Relaxed structures: TlCdF2Br

Sheets with different numbers of (001) layers were taken from layered TlCdF2Br, stacked as in the bulk. Indices refer to the conventional cell of the ordered crystal (P4mm). Each sheet stands free in vacuum, and its atoms and in-plane lattice relaxed.

TlCdF2Br (P4mm), relaxed in rev-vdW-DF2 (VASP):
{"group": "P4mm", "cell": {"a": 4.236, "c": 6.757}, "sites": [["Br", "1a", 0, 0, 0.2445], ["Cd", "1a", 0, 0, 0.6265], ["F", "2c", 0, 0.5, 0.7417], ["Tl", "1b", 0.5, 0.5, 0.0055]]}

A sheet of TlCdF2Br (P4mm), 1 layer, unstable to distortion according to a learned potential, relaxed in r2SCAN+rVV10 (VASP):
5
Lattice="3.9907 0 0 0 3.9907 0 0 0 18.1421" pbc="T T F"
Br 2.029 2.029 6.421
Cd 2.029 2.029 8.827
F 2.029 0.034 10.072
F 0.034 2.029 10.072
Tl 0.034 0.034 11.55

A sheet of TlCdF2Br (P4mm), 1 layer, unstable to distortion according to a learned potential, relaxed in rev-vdW-DF2 (VASP):
5
Lattice="4.0681 0 0 0 4.0681 0 0 0 18.1421" pbc="T T F"
Br 2.069 2.069 6.409
Cd 2.069 2.069 8.831
F 2.069 0.035 10.077
F 0.035 2.069 10.077
Tl 0.035 0.035 11.548

A sheet of TlCdF2Br (P4mm), 3 layers, relaxed in r2SCAN+rVV10 (VASP):
15
Lattice="4.0337 0 0 0 4.0337 0 0 0 31.6529" pbc="T T F"
Br 2.051 2.051 5.889
Cd 2.051 2.051 8.38
F 2.051 0.034 9.404
F 0.034 2.051 9.404
Tl 0.034 0.034 11.073
Br 2.051 2.051 13.206
Cd 2.051 2.051 15.695
F 2.051 0.034 16.716
F 0.034 2.051 16.716
Tl 0.034 0.034 18.384
Br 2.051 2.051 20.514
Cd 2.051 2.051 23.005
F 2.051 0.034 24.041
F 0.034 2.051 24.041
Tl 0.034 0.034 25.691

A sheet of TlCdF2Br (P4mm), 3 layers, relaxed in rev-vdW-DF2 (VASP):
15
Lattice="4.0943 0 0 0 4.0943 0 0 0 31.6529" pbc="T T F"
Br 2.082 2.082 5.868
Cd 2.082 2.082 8.374
F 2.082 0.035 9.399
F 0.035 2.082 9.399
Tl 0.035 0.035 11.075
Br 2.082 2.082 13.187
Cd 2.082 2.082 15.691
F 2.082 0.035 16.714
F 0.035 2.082 16.714
Tl 0.035 0.035 18.389
Br 2.082 2.082 20.507
Cd 2.082 2.082 23.013
F 2.082 0.035 24.06
F 0.035 2.082 24.06
Tl 0.035 0.035 25.708
